Relaxed surfaces of Cs2VSe3 (C2/m)

Miller indices refer to the conventional cell with roughly a = 14.1 Å, b = 7.4 Å, c = 10.2 Å, beta = 122.9°. A slab's termination, or an adsorbate's site, needn't be the most stable one. Unless it was free, the lattice is the bulk crystal's, which may come from another functional.

A (11-1) slab (8 Cs, 12 Se and 4 V atoms), relaxed in r2SCAN+rVV10:
24
Lattice="7.9288 0 0 -0.644 9.2608 0 0 0 26.9887" pbc="T T F"
Cs 6.33 5.907 8.477
Se 3.546 3.753 8.815
Se 1.938 7.198 8.978
Cs 1.141 1.184 9.177
V 2.389 5.178 10.128
Se 5.256 8.811 10.107
V 3.294 7.89 10.811
Se 0.447 4.231 10.903
Cs 5.352 2.577 11.886
Se 3.741 5.858 11.957
Se 2.793 0.049 12.176
Cs 7.265 7.134 12.836
Cs 1.883 3.178 14.153
Se 6.999 1.002 14.813
Se 5.407 4.453 15.032
Cs 3.795 7.735 15.103
Se 0.772 6.081 16.086
V 5.853 2.422 16.178
Se 3.892 1.5 16.882
V 6.759 5.133 16.861
Cs 0.077 9.128 17.812
Se 7.209 3.114 18.011
Se 5.602 6.559 18.174
Cs 2.818 4.405 18.511

A (110) slab (16 Cs, 24 Se and 8 V atoms), relaxed in r2SCAN+rVV10:
48
Lattice="9.2832 0 0 -4.8425 15.1 0 0 0 27.8231" pbc="T T F"
Cs 1.143 3.388 8.283
Cs -1.278 10.938 8.282
Se 4.438 4.583 8.694
Se 2.017 12.133 8.694
Se 7.127 1.887 9.298
Se 4.706 9.437 9.298
Se 3.36 1.238 10.026
V 5.021 2.808 9.961
Cs 7.022 6.701 9.963
Se 0.939 8.788 10.026
V 2.6 10.358 9.961
Cs 4.6 14.251 9.963
Se -0.094 4.336 11.44
Se -2.516 11.886 11.44
V 7.597 2.692 11.481
V 5.176 10.242 11.48
Cs 3.042 6.415 11.75
Cs 0.621 13.965 11.75
Se 5.513 3.596 12.162
Se 3.091 11.146 12.162
Se 8.231 0.971 12.844
Se 5.81 8.521 12.844
Cs 2.252 2.408 13.352
Cs -0.169 9.959 13.352
Cs 7.4 5.692 14.471
Cs 4.979 13.241 14.471
Se 1.422 7.129 14.979
Se -1 14.679 14.979
Se 4.14 4.504 15.661
Se 1.718 12.054 15.662
Cs 6.61 1.685 16.073
Cs 4.189 9.235 16.073
V 2.055 5.409 16.343
V -0.366 12.958 16.343
Se 0.464 3.764 16.383
Se -1.958 11.314 16.384
Se 6.292 6.862 17.797
Se 3.871 14.413 17.797
Cs 2.631 1.4 17.86
V 4.631 5.292 17.862
Cs 0.21 8.95 17.86
V 2.21 12.842 17.863
Se 2.525 6.213 18.525
Se 0.104 13.763 18.525
Se 5.214 3.518 19.129
Se 2.793 11.068 19.129
Cs -0.774 4.712 19.54
Cs -3.195 12.262 19.541

A (110) slab (24 Cs, 36 Se and 12 V atoms), relaxed in r2SCAN+rVV10:
72
Lattice="9.2832 0 0 -4.8425 15.1 0 0 0 34.0715" pbc="T T F"
Cs 1.158 3.341 8.297
Cs -1.264 10.89 8.297
Se 4.403 4.573 8.767
Se 1.981 12.123 8.767
Se 7.133 1.904 9.265
Se 4.712 9.454 9.264
Cs 7.032 6.675 9.902
Cs 4.611 14.225 9.901
Se 3.387 1.188 10.042
V 5.027 2.779 9.987
Se 0.966 8.738 10.042
V 2.606 10.329 9.987
Se -0.095 4.333 11.436
Se -2.517 11.883 11.436
V 7.616 2.669 11.456
V 5.194 10.22 11.456
Cs 3.03 6.383 11.868
Cs 0.609 13.933 11.868
Se 5.536 3.526 12.2
Se 3.114 11.076 12.199
Se 8.281 0.927 12.775
Se 5.86 8.477 12.775
Cs 2.239 2.409 13.368
Cs -0.182 9.959 13.368
Cs 7.433 5.717 14.453
Cs 5.012 13.267 14.453
Se 1.336 7.22 15.1
Se -1.085 14.77 15.1
Se 4.112 4.631 15.528
Se 1.691 12.181 15.528
Cs 6.567 1.811 15.865
Cs 4.146 9.361 15.865
V 2.042 5.449 16.345
V -0.379 12.999 16.345
Se 0.492 3.789 16.393
Se -1.929 11.339 16.393
V 4.639 5.351 17.726
Se 6.189 7.012 17.678
V 2.218 12.901 17.726
Se 3.768 14.562 17.678
Cs 2.535 1.439 18.207
Cs 0.114 8.989 18.207
Se 2.569 6.169 18.543
Se 0.148 13.719 18.543
Se 5.345 3.58 18.972
Se 2.924 11.13 18.972
Cs -0.752 5.083 19.619
Cs -3.174 12.633 19.619
Cs 6.863 0.842 20.703
Cs 4.442 8.391 20.704
Se 0.821 2.323 21.296
Se -1.6 9.873 21.296
Se 1.146 7.274 21.872
Se -1.276 14.824 21.872
Cs 3.651 4.417 22.204
Cs 1.23 11.967 22.203
V 1.487 0.581 22.615
Se 6.777 6.467 22.636
V -0.934 8.131 22.616
Se 4.355 14.017 22.636
Se 5.715 2.062 24.029
Se 3.294 9.612 24.029
V 4.076 0.471 24.084
V 1.654 8.021 24.085
Cs -0.351 4.125 24.17
Cs -2.772 11.675 24.17
Se 1.97 1.346 24.807
Se -0.452 8.896 24.807
Se 2.279 6.227 25.305
Se -0.143 13.777 25.304
Cs 5.523 7.46 25.774
Cs 3.102 15.01 25.774

A (20-1) slab (16 Cs, 24 Se and 8 V atoms), relaxed in r2SCAN+rVV10:
48
Lattice="9.2832 0 0 3.3406 13.6135 0 0 0 28.8864" pbc="T T F"
Se 4.867 2.127 8.482
Cs 3.574 5.615 8.464
Se 11.178 8.934 8.482
Cs 9.886 12.422 8.464
Cs 1.714 0.751 9.544
Cs 8.026 7.557 9.544
Se 9.695 4.234 9.71
Se 6.723 11.041 9.71
V 5.553 2.426 10.618
V 2.582 9.233 10.618
Se 7.608 1.286 11.006
Se 6.115 4.708 11.005
Se 4.637 8.093 11.006
Se 3.143 11.515 11.005
V 8.181 3.573 11.268
V 5.209 10.38 11.268
Se 3.987 1.741 12.131
Se 10.299 8.548 12.131
Cs 2.741 5.248 12.366
Cs 9.053 12.055 12.366
Se 8.927 3.897 13.397
Se 5.956 10.704 13.397
Cs 0.871 0.381 13.81
Cs 7.183 7.188 13.81
Cs 5.991 2.614 15.077
Cs 3.019 9.42 15.077
Se 4.246 5.904 15.489
Se 10.558 12.711 15.489
Cs 1.15 4.553 16.52
Cs 7.462 11.36 16.52
Se 2.875 1.254 16.755
Se 9.187 8.061 16.755
V 4.993 6.229 17.618
V 11.305 13.035 17.618
Se 8.537 1.709 17.88
Se 7.059 5.094 17.881
Se 5.566 8.515 17.88
Se 4.088 11.9 17.881
V 1.309 0.569 18.269
V 7.621 7.375 18.269
Se 3.479 5.568 19.176
Se 9.791 12.374 19.176
Cs 5.148 2.244 19.342
Cs 11.46 9.051 19.342
Se 1.995 0.868 20.405
Cs 9.6 4.187 20.422
Se 8.307 7.675 20.405
Cs 6.628 10.993 20.422

A (001) slab (16 Cs, 24 Se and 8 V atoms), relaxed in r2SCAN+rVV10:
48
Lattice="7.9288 0 0 0.9717 13.124 0 0 0 31.2789" pbc="T T F"
Se 0.756 0.402 8.18
Se 5.206 6.964 8.18
Cs 7.098 3.763 8.362
Cs 3.619 10.325 8.362
Se 2.08 5.307 9.5
Se 6.53 11.869 9.5
V 4.039 6.345 10.011
V 8.49 12.907 10.011
Cs 3.499 1.856 10.054
Cs 7.949 8.418 10.054
Se 7.111 1.675 11.4
Se 5.377 4.945 11.399
Se 3.633 8.237 11.4
Se 1.898 11.508 11.399
V 0.478 0.254 12.792
V 4.929 6.816 12.792
Cs 0.969 4.717 12.935
Cs 5.419 11.279 12.935
Se 2.429 1.287 13.365
Se 6.879 7.849 13.365
Cs 5.441 2.885 14.427
Cs 1.963 9.447 14.427
Se 3.763 6.198 14.642
Se 8.214 12.76 14.642
Se 7.972 4.226 16.637
Se 4.493 10.788 16.637
Cs 1.843 0.978 16.852
Cs 6.294 7.54 16.852
Se 4.856 2.575 17.914
Se 1.378 9.137 17.914
Cs 2.838 5.707 18.344
Cs 7.288 12.269 18.344
V 6.806 3.608 18.487
V 3.328 10.17 18.487
Se 0.173 2.187 19.879
Se 6.358 5.479 19.879
Se 4.624 8.749 19.879
Se 2.879 12.041 19.879
Cs 3.786 2.007 21.225
Cs 8.236 8.569 21.225
V 7.696 4.079 21.268
V 4.217 10.641 21.268
Se 1.726 5.118 21.779
Se 6.177 11.68 21.779
Cs 0.187 0.099 22.916
Cs 4.637 6.661 22.916
Se 6.529 3.46 23.099
Se 3.05 10.022 23.099

A (11-2) slab (24 Cs, 36 Se and 12 V atoms), relaxed in r2SCAN+rVV10:
72
Lattice="14.0174 0 0 4.6631 15.1563 0 0 0 30.1244" pbc="T T F"
Se 2.06 0.123 8.267
Se 4.391 7.701 8.267
Cs 14.865 3.452 8.779
Cs 17.196 11.03 8.779
Se 14.982 7.151 9.837
Se 17.314 14.729 9.837
V 3.313 6.852 10.04
V 5.645 14.43 10.04
Cs 4.703 1.313 10.368
Se 3.825 4.65 10.406
Cs 7.035 8.891 10.368
Se 6.156 12.228 10.406
Cs 11.84 6.637 11.384
Cs 14.172 14.215 11.384
Se 12.665 3.031 11.538
Se 14.996 10.61 11.538
V 13.178 0.821 11.79
V 15.51 8.399 11.79
Se 1.515 0.56 11.98
Se 3.846 8.138 11.98
Se 7.74 2.104 12.286
Se 10.072 9.682 12.286
Cs 6.278 5.36 12.934
Cs 8.609 12.938 12.934
Cs 1.737 4.13 13.352
Cs 4.069 11.708 13.352
Se 14.491 7.503 13.633
Se 16.822 15.081 13.633
Se 4.414 1.433 14.032
Se 6.745 9.011 14.032
V 6.767 1.124 14.08
V 9.098 8.702 14.08
Se 9.614 6.479 14.161
Se 11.946 14.057 14.161
Cs 10.63 3.051 14.476
Cs 12.962 10.629 14.476
Cs 1.175 0.596 15.648
Cs 3.507 8.174 15.648
V 5.038 2.523 16.045
Se 4.523 4.746 15.964
V 7.37 10.101 16.045
Se 6.854 12.324 15.964
Se 7.391 2.214 16.093
Se 9.723 9.792 16.093
Se 13.663 3.722 16.491
Se 15.995 11.3 16.491
Cs 12.4 7.095 16.772
Cs 14.731 14.673 16.772
Cs 7.859 5.865 17.191
Cs 10.19 13.443 17.191
Se 4.065 1.543 17.839
Se 6.397 9.121 17.839
Se 10.29 3.086 18.144
Se 12.622 10.665 18.144
V 12.644 2.826 18.334
V 14.976 10.404 18.334
Se 13.158 0.615 18.586
Se 15.489 8.193 18.586
Cs 2.296 4.588 18.74
Cs 4.628 12.166 18.74
Se 10.312 6.575 19.719
Se 12.643 14.153 19.719
Cs 7.102 2.334 19.757
Cs 9.434 9.912 19.757
V 10.823 4.373 20.084
V 13.155 11.951 20.084
Se 13.171 4.074 20.288
Se 15.503 11.652 20.288
Cs 10.958 0.195 21.345
Cs 13.289 7.773 21.345
Se 9.745 3.524 21.857
Se 12.077 11.102 21.857

A (11-2) slab (40 Cs, 60 Se and 20 V atoms), relaxed in r2SCAN+rVV10:
120
Lattice="14.0174 0 0 4.6631 15.1563 0 0 0 38.3697" pbc="T T F"
Se 2.017 0.138 8.246
Se 4.349 7.716 8.246
Cs 14.851 3.461 8.771
Cs 17.183 11.039 8.771
Se 14.959 7.115 9.865
Se 17.29 14.693 9.865
V 3.299 6.848 10.026
V 5.631 14.426 10.027
Cs 4.687 1.311 10.35
Se 3.845 4.652 10.372
Cs 7.019 8.889 10.35
Se 6.176 12.23 10.372
Se 12.651 3.014 11.529
Cs 11.828 6.593 11.462
Se 14.982 10.593 11.529
Cs 14.16 14.171 11.462
V 13.17 0.808 11.799
V 15.501 8.387 11.799
Se 1.508 0.552 11.966
Se 3.84 8.131 11.966
Se 7.731 2.041 12.278
Se 10.063 9.619 12.278
Cs 6.356 5.354 12.871
Cs 8.688 12.932 12.871
Cs 1.749 4.149 13.293
Cs 4.081 11.727 13.293
Se 14.497 7.51 13.662
Se 16.829 15.088 13.662
Se 4.408 1.414 14.017
Se 6.739 8.992 14.017
V 6.757 1.116 14.105
V 9.089 8.695 14.105
Se 9.604 6.479 14.294
Se 11.935 14.057 14.294
Cs 10.612 3.059 14.462
Cs 12.944 10.637 14.462
Cs 1.195 0.641 15.605
Cs 3.527 8.22 15.605
Se 4.514 4.782 15.804
Se 6.846 12.36 15.804
V 5.025 2.571 15.996
V 7.356 10.149 15.996
Se 7.38 2.286 16.072
Se 9.712 9.864 16.072
Se 13.692 3.795 16.457
Se 16.023 11.373 16.457
Cs 12.374 7.154 16.796
Cs 14.706 14.733 16.796
Cs 7.718 5.922 17.389
Cs 10.05 13.5 17.389
Se 4.024 1.658 17.816
Se 6.356 9.236 17.816
Se 10.327 3.207 18.129
Se 12.659 10.785 18.129
V 12.671 2.903 18.28
V 15.003 10.481 18.28
Se 13.155 0.692 18.535
Se 15.486 8.27 18.535
Cs 2.461 4.834 18.671
Cs 4.792 12.412 18.671
Cs 7.132 2.459 19.699
Cs 9.464 10.038 19.699
Se 10.455 6.601 19.835
Se 12.787 14.18 19.835
V 10.939 4.39 20.09
V 13.271 11.968 20.09
Se 13.283 4.086 20.241
Se 15.614 11.665 20.241
Se 5.568 5.636 20.554
Se 7.9 13.214 20.554
Cs 1.874 1.371 20.981
Cs 4.206 8.949 20.981
Cs 11.236 0.139 21.573
Cs 13.567 7.717 21.573
Se 9.919 3.498 21.913
Se 12.25 11.076 21.913
Se 2.212 5.007 22.298
Se 4.544 12.586 22.298
V 4.568 4.722 22.374
V 6.9 12.3 22.374
Se 5.078 2.511 22.565
Se 7.41 10.09 22.565
Cs 8.397 6.652 22.765
Cs 10.729 14.23 22.765
Cs 12.998 4.234 23.908
Cs 15.329 11.813 23.908
Se 14.006 0.814 24.076
Se 16.338 8.392 24.076
V 2.836 6.177 24.265
V 5.167 13.755 24.265
Se 5.185 5.879 24.352
Se 7.517 13.458 24.352
Se 11.444 7.362 24.708
Se 13.776 14.94 24.708
Cs 7.844 3.144 25.076
Cs 10.175 10.722 25.076
Cs 3.236 1.939 25.499
Cs 5.568 9.517 25.499
Se 1.862 5.252 26.092
Se 4.193 12.83 26.092
Se 8.085 6.741 26.403
Se 10.416 14.319 26.403
V 10.441 6.485 26.57
V 12.772 14.063 26.57
Se 10.959 4.279 26.841
Se 13.291 11.857 26.841
Cs 11.782 0.7 26.908
Cs 14.113 8.278 26.908
Se 5.748 2.641 27.998
Cs 4.906 5.983 28.02
Se 8.08 10.219 27.998
Cs 7.237 13.561 28.02
V 6.294 0.446 28.343
V 8.625 8.024 28.343
Se 8.651 0.179 28.505
Se 10.983 7.757 28.505
Cs 8.759 3.832 29.598
Cs 11.09 11.41 29.598
Se 7.576 7.155 30.124
Se 9.907 14.733 30.124

A (22-1) slab (32 Cs, 48 Se and 16 V atoms), relaxed in r2SCAN+rVV10:
96
Lattice="15.8575 0 0 -5.7375 16.8741 0 0 0 30.113" pbc="T T F"
Cs 0.942 1.626 8.405
Cs 8.871 1.626 8.405
Se 5.603 0.084 8.639
Se 13.532 0.084 8.639
Se -3.559 15.277 8.803
Se 4.37 15.277 8.803
Se 3.833 3.42 9.406
Se 11.762 3.42 9.406
Cs -3.474 11.941 9.571
Cs 4.455 11.941 9.571
V -1.671 15.742 9.96
V 6.258 15.742 9.96
V 4.973 1.669 10.276
V 12.902 1.669 10.276
Cs -1.88 5.81 10.788
Cs 6.048 5.81 10.788
Se -0.716 13.829 10.793
Se 7.213 13.829 10.793
Se 6.853 2.399 11.394
Se 14.782 2.399 11.394
Se 3.564 0.406 11.719
Se 11.493 0.406 11.719
Se 4.763 9.04 11.818
Se 12.692 9.04 11.818
Cs 2.163 15.822 11.76
Cs 10.092 15.822 11.76
Se 1.41 7.109 12.036
Se 9.338 7.109 12.036
Cs 0.24 10.519 12.015
Cs 8.169 10.519 12.015
Cs 1.989 3.57 12.712
Cs 9.918 3.57 12.712
Se 3.146 12.353 12.838
Se 11.075 12.353 12.838
V 3.28 7.721 13.164
V 11.209 7.721 13.164
V 4.195 10.491 13.617
V 12.124 10.491 13.617
Se 4.378 5.931 14.038
Se 12.306 5.931 14.038
Cs -2.212 14.536 14.037
Cs 5.716 14.536 14.037
Cs 5.436 2.364 14.756
Cs 13.365 2.364 14.756
Se 2.675 9.215 14.905
Se 10.603 9.215 14.905
Se -1.903 11.026 14.856
Se 6.026 11.026 14.856
Se 2.104 0.802 15.208
Se 10.033 0.802 15.208
Se 0.944 15.865 15.257
Se 8.872 15.865 15.257
Cs -0.658 7.653 15.357
Cs 7.271 7.653 15.357
Se 0.401 4.086 16.075
Se 8.33 4.086 16.075
Cs 1.253 12.355 16.076
Cs 9.182 12.355 16.076
V -5.154 16.4 16.496
V 2.775 16.4 16.496
V 1.499 2.295 16.949
V 9.427 2.295 16.949
Se -4.105 14.538 17.275
Se 3.823 14.538 17.275
Cs 2.789 6.446 17.401
Cs 10.718 6.446 17.401
Se 3.369 2.908 18.077
Se 11.298 2.908 18.077
Cs -1.199 16.372 18.098
Cs 6.729 16.372 18.098
Se 0.016 0.977 18.295
Se 7.944 0.977 18.295
Se 1.214 9.611 18.394
Se 9.143 9.611 18.394
Cs -3.122 11.069 18.353
Cs 4.807 11.069 18.353
Se -2.075 7.618 18.719
Se 5.854 7.618 18.719
Cs -1.27 4.207 19.325
Cs 6.659 4.207 19.325
Se -0.243 13.062 19.32
Se 7.685 13.062 19.32
V -0.194 8.348 19.837
V 7.734 8.348 19.837
V 0.712 11.149 20.153
V 8.641 11.149 20.153
Cs 2.515 14.95 20.541
Cs 10.444 14.95 20.541
Se 0.946 6.597 20.707
Se 8.874 6.597 20.707
Se 2.6 11.614 21.31
Se 10.529 11.614 21.31
Se -0.825 9.933 21.474
Se 7.104 9.933 21.474
Cs 3.836 8.391 21.708
Cs 11.765 8.391 21.708

A (13-1) slab (24 Cs, 36 Se and 12 V atoms), relaxed in r2SCAN+rVV10:
72
Lattice="11.7826 0 0 -2.924 15.4654 0 0 0 32.0138" pbc="T T F"
Se 6.642 5.457 8.359
Cs 5.049 9.43 9.13
Cs 0.135 8.232 9.488
Se 8.416 8.65 9.506
Se 3.376 6.547 10.049
V 8.028 6.465 9.978
V 5.291 5.311 10.279
Se 9.991 5.313 10.26
Cs 1.355 3.77 10.514
Se 1.99 11.181 10.55
Se 4.812 3.135 10.802
Cs 8.197 2.309 10.915
Cs 0.527 15.222 11.504
Cs 7.375 13.616 11.831
Se 3.906 14.277 11.755
Se 6.706 6.265 11.952
V 3.393 12.109 12.215
Se -1.231 12.198 12.342
Se 5.28 10.852 12.48
V 0.683 10.99 12.529
Se -0.034 1.319 12.776
Se 0.238 8.82 13.063
Cs 8.451 9.342 13.063
Cs 3.647 7.775 13.462
Cs 10.033 5.638 13.908
Se 1.709 4.501 14.051
Se 2.076 11.961 14.187
Cs 5.293 4.023 14.344
V 1.299 2.315 14.491
Se 8.511 2.399 14.559
Se 3.224 1.142 14.827
V 10.426 1.182 14.759
Se 7.08 14.484 15.314
Cs 3.506 15.064 15.372
Se 6.899 7.157 15.57
Cs -1.241 13.478 15.802
Cs 5.196 11.303 16.212
Se -0.019 2.158 16.444
Cs 0.45 9.717 16.642
Se 8.659 10.297 16.7
Se 3.656 8.173 17.187
V 8.237 8.133 17.255
Se 10.152 6.917 17.455
V 5.581 7.001 17.523
Cs 1.587 5.293 17.67
Se 1.88 12.82 17.827
Se 5.171 4.815 17.962
Cs 8.63 3.678 18.105
Cs 3.233 1.541 18.552
Se 6.642 0.495 18.951
Cs 7.288 15.439 18.951
Se 6.914 7.997 19.238
V 3.273 13.791 19.485
Se -1.324 13.929 19.534
Se 5.187 12.583 19.672
V 0.563 12.672 19.799
Se 0.174 3.051 20.062
Cs 8.364 11.165 20.183
Se 0.049 10.504 20.259
Cs 3.429 9.559 20.51
Cs -1.317 7.006 21.098
Se 2.068 6.18 21.212
Cs 5.525 5.546 21.499
Se 1.966 13.6 21.464
V 1.589 4.004 21.735
Se 8.672 4.002 21.753
Se 3.504 2.768 21.964
V 10.635 2.85 22.036
Se 10.246 0.666 22.508
Cs 6.745 1.084 22.525
Cs -1.093 15.351 22.884
Se 0.238 3.858 23.655

A (131) slab (24 Cs, 36 Se and 12 V atoms), relaxed in r2SCAN+rVV10 with the first 40 atoms held:
72
Lattice="9.2832 0 0 -4.2924 20.9055 0 0 0 32.4311" pbc="T T F"
Cs 5.578 16.197 12.703
Cs 4.743 12.073 12.769
Cs 3.038 3.755 12.892
Cs -2.089 20.536 12.958
V 5.203 7.664 13.433
Se 2.215 14.941 13.389
Se 6.726 9.275 13.932
Se -0.597 17.445 13.937
Se 5.957 5.588 13.981
Se -1.366 13.758 13.986
Se 3.145 8.092 14.529
V 0.157 15.369 14.485
Cs 7.449 2.496 14.96
Cs 2.322 19.278 15.026
Cs 0.617 10.96 15.149
Cs -0.218 6.836 15.215
Se 4.086 1.24 15.645
V 2.781 14.869 15.689
Se 0.505 0.057 16.242
Se 1.274 3.745 16.193
Se 3.536 12.792 16.238
Se 4.305 16.48 16.189
V 2.029 1.668 16.742
Se 0.724 15.297 16.786
Cs 5.028 9.701 17.216
Cs 4.193 5.577 17.282
Cs -1.804 18.165 17.406
Cs -2.639 14.041 17.471
V 4.653 1.169 17.946
Se 1.665 8.445 17.902
Se 6.176 2.779 18.445
Se -1.147 10.95 18.45
Se 7.367 7.262 18.499
Se 1.115 19.997 18.495
Se 2.595 1.596 19.042
V -0.393 8.873 18.998
Cs 1.772 12.782 19.539
Cs 2.606 16.906 19.473
Cs 8.516 0.34 19.728
Cs 0.067 4.464 19.662
Cs 1.15 1.452 8.371
Se 7.059 0.396 8.923
Se 4.183 2.892 9.461
Se -0.799 20.106 9.57
V 4.997 0.85 9.999
Cs 7.003 4.67 10.697
Cs -1.211 9.1 10.677
Cs 1.242 17.602 10.815
Se 4.687 7.715 11.125
V 7.642 0.392 11.209
Se -0.126 2.041 11.691
Se 1.035 6.607 11.723
Se 1.893 10.274 11.706
Se 4.134 19.24 11.828
V 2.611 8.18 12.203
Se 5.59 0.833 12.31
Se -0.78 15.704 20.121
V 2.199 8.357 20.228
Se -3.616 18.202 20.603
Se 2.917 6.263 20.725
Se 3.775 9.93 20.708
Se 4.936 14.496 20.74
V -2.832 16.145 21.222
Se 0.122 8.822 21.306
Cs -0.725 19.841 21.616
Cs -2.193 11.867 21.734
Cs 6.021 7.437 21.754
V -0.187 15.687 22.432
Se 1.316 17.336 22.861
Se 0.627 13.645 22.97
Se -2.249 16.141 23.508
Cs 3.66 15.085 24.06

A (33-1) slab (24 Cs, 36 Se and 12 V atoms), relaxed in r2SCAN+rVV10 with the first 32 atoms held:
72
Lattice="7.9288 0 0 2.9038 25.298 0 0 0 30.8163" pbc="T T F"
Cs 3.853 24.063 12.557
Se 5.323 0.299 12.673
Se 2.033 2.194 12.923
Cs 2.569 5.722 12.993
Cs 4.141 11.808 13.457
Se 4.677 15.336 13.527
Se 9.316 17.231 13.776
Cs 5.761 18.765 13.893
V 3.994 1.753 13.992
Se 6.669 22.44 14.152
Se 5.135 3.656 14.482
V 7.81 24.343 14.641
Cs 6.043 7.331 14.74
Se 2.488 8.864 14.857
Se 7.127 10.76 15.106
Cs 7.663 14.288 15.176
Cs 9.235 20.374 15.64
Se 9.772 23.902 15.71
Se 3.577 0.499 15.96
Cs 7.952 2.032 16.076
V 9.088 10.318 16.175
Se 0.931 5.708 16.335
Se 2.3 12.222 16.665
V 2.072 7.611 16.825
Cs 3.209 15.897 16.923
Se 7.583 17.43 17.04
Se 4.292 19.325 17.29
Cs 4.829 22.853 17.36
Cs 3.497 3.641 17.823
Se 4.033 7.17 17.893
Se 8.672 9.065 18.143
Cs 5.117 10.598 18.26
Cs 1.567 7.15 8.377
Se 6.131 8.622 8.389
Se 2.732 10.395 8.522
Cs 2.952 13.793 8.743
V 4.684 10.037 9.616
Se 4.402 5.444 9.715
Se 5.703 12.02 10.137
V 5.584 7.299 10.266
Se 3.171 17.014 10.485
Cs 6.66 15.525 10.618
Se 7.774 18.867 10.741
Cs 8.085 22.263 10.951
Cs 6.75 3.319 11.288
Se 7.513 6.748 11.407
Se 4.252 8.755 11.586
Cs 8.508 10.225 11.557
V 9.745 18.481 11.78
Se 9.492 13.87 12.005
Se 2.9 20.439 12.261
V 2.717 15.788 12.455
V 6.252 18.874 18.361
Se 6.07 14.222 18.555
Se 7.407 20.791 18.811
V 7.153 16.181 19.036
Se 1.814 0.609 19.23
Cs 8.391 24.437 19.26
Se 6.482 2.615 19.409
Cs 7.245 6.045 19.529
Cs 8.813 12.399 19.865
Se 9.125 15.795 20.075
Cs 2.309 19.137 20.198
Se 5.799 17.648 20.332
V 0.482 2.064 20.55
Se 3.267 22.641 20.68
Se 1.664 3.919 21.102
V 4.286 24.625 21.201
Cs 6.018 20.868 22.073
Se 6.238 24.266 22.295
Se 7.864 0.742 22.428
Cs 4.499 2.213 22.439

A (021) slab (32 Cs, 48 Se and 16 V atoms), relaxed in r2SCAN+rVV10 with the first 62 atoms held:
96
Lattice="9.2832 0 0 -3.7423 27.7705 0 0 0 34.3243" pbc="T T F"
Cs -1.539 25.919 12.544
Se 1.824 8.824 13.007
Se -0.047 22.71 13.007
Cs 3.038 2.228 13.15
Cs 1.167 16.113 13.15
V 2.579 6.686 13.211
V 0.707 20.571 13.211
V 5.203 5.998 14.318
V 3.332 19.883 14.318
Cs 4.743 10.455 14.38
Cs 2.872 24.341 14.38
Se 5.957 3.859 14.522
Se 4.086 17.745 14.522
Cs 7.449 0.65 14.985
Cs 5.578 14.536 14.985
Se 6.726 7.506 15.073
Se 4.855 21.391 15.073
Se 3.145 6.241 15.469
Se 2.215 13.185 15.457
Se 1.274 20.127 15.469
Se 0.344 27.07 15.457
Cs -0.218 4.89 15.942
Se -1.366 11.92 15.854
Cs -2.089 18.776 15.942
Se -3.237 25.806 15.854
Se 1.274 1.682 16.405
Se -0.597 15.567 16.405
Cs 0.617 8.971 16.547
Cs -1.254 22.856 16.547
V 0.157 13.428 16.609
V -1.714 27.314 16.609
V 2.781 12.74 17.716
V 0.91 26.625 17.716
Cs 4.193 3.313 17.777
Cs 2.322 17.198 17.777
Se 3.536 10.602 17.92
Se 1.665 24.487 17.92
Cs 5.028 7.393 18.382
Cs 3.156 21.278 18.382
Se 6.176 0.363 18.47
Se 4.305 14.248 18.47
Se 1.665 6.042 18.855
Se 0.724 12.984 18.867
Se -0.206 19.927 18.855
Se -1.147 26.869 18.867
Se 7.367 4.778 19.251
Cs 6.644 11.633 19.339
Se 5.496 18.663 19.251
Cs 4.773 25.518 19.339
Se 8.136 8.424 19.802
Se 6.265 22.309 19.802
Cs 0.067 1.828 19.945
Cs -1.804 15.713 19.945
V -0.393 6.286 20.006
V -2.264 20.171 20.006
V 2.231 5.597 21.113
V 0.36 19.482 21.113
Cs 1.772 10.055 21.175
Cs -0.1 23.94 21.175
Se 2.986 3.459 21.317
Se 1.115 17.344 21.317
Cs 2.606 14.135 21.78
Cs 1.152 0.63 8.322
Se 3.323 27.314 8.704
Se -0.23 26.009 9.137
Se 4.165 1.903 9.629
V 1.257 27.577 9.832
Cs 1.811 23.324 9.951
V 3.908 26.923 10.958
Cs 6.98 3.433 11.125
Se 4.694 24.794 11.233
Se 9.161 0.711 11.699
Cs 6.114 21.509 11.688
Cs 8.038 7.78 11.804
Se 4.65 6.416 12.057
Se 2.758 20.327 12.055
Se 1.853 27.191 12.111
Se 1.019 5.193 12.49
Se -0.78 19.018 12.493
Se 3.791 7.091 21.834
Se 1.847 21.035 21.832
Se -0.785 12.863 22.213
Se 0.16 5.867 22.267
Se -1.69 19.727 22.269
Cs 6.055 4.503 22.521
Se 4.933 11.572 22.625
Cs 4.237 18.545 22.636
Se 5.657 15.26 23.092
Cs 7.113 8.85 23.2
V 6.443 13.131 23.366
Cs -0.743 16.73 24.374
V -0.19 12.477 24.492
Se 0.645 10.38 24.696
Se 1.298 14.045 25.187
Se 7.028 12.739 25.621
Cs 3.658 11.653 26.002

A (11-3) slab (16 Cs, 24 Se and 8 V atoms), relaxed in r2SCAN+rVV10 with the first 26 atoms held:
48
Lattice="7.9288 0 0 0.3276 18.9572 0 0 0 31.2507" pbc="T T F"
Cs 0.309 5.227 12.692
Cs 1.237 10.486 12.731
V 6.185 13.57 13.048
Se 4.223 12.414 13.056
Cs 7.262 0.331 13.444
Se 5.768 15.87 13.438
Se 2.875 7.402 14.017
Se 2.15 2.432 14.32
Cs 5.692 9.502 14.893
Se 7.514 12.92 14.9
V 7.097 15.221 15.29
Se 1.13 16.377 15.281
Cs 4.716 4.607 15.645
Cs 4.115 18.305 15.606
Se 7.702 6.534 15.97
V 1.734 7.69 15.961
Se 1.318 9.991 16.351
Cs 3.139 13.409 16.358
Se 6.354 1.522 16.931
Se 5.956 15.509 17.234
Cs 1.242 3.623 17.806
Se 3.063 7.041 17.813
V 2.647 9.341 18.203
Se 4.608 10.497 18.194
Cs 7.594 12.425 18.519
Cs 0.593 17.684 18.559
Se 3.464 0.069 8.238
Cs 6.303 1.96 9.229
Cs 5.715 16.34 9.768
V 2.322 0.399 10.138
Se 0.732 18.104 10.208
Se 1.84 2.706 10.517
Se 7.346 13.269 11.138
Se 4.054 18.807 11.989
Cs 2.209 15.41 12.078
V 3.257 2.157 12.342
Se 5.206 3.347 12.31
Se 3.298 0.607 18.941
V 5.247 1.797 18.908
Cs 6.622 7.501 19.173
Se 4.777 4.105 19.261
Se 1.486 9.642 20.112
Se 6.664 1.248 20.734
Se 0.17 4.807 21.042
V 6.182 3.555 21.113
Cs 3.116 6.571 21.483
Cs 2.201 1.994 22.022
Se 5.04 3.885 23.013
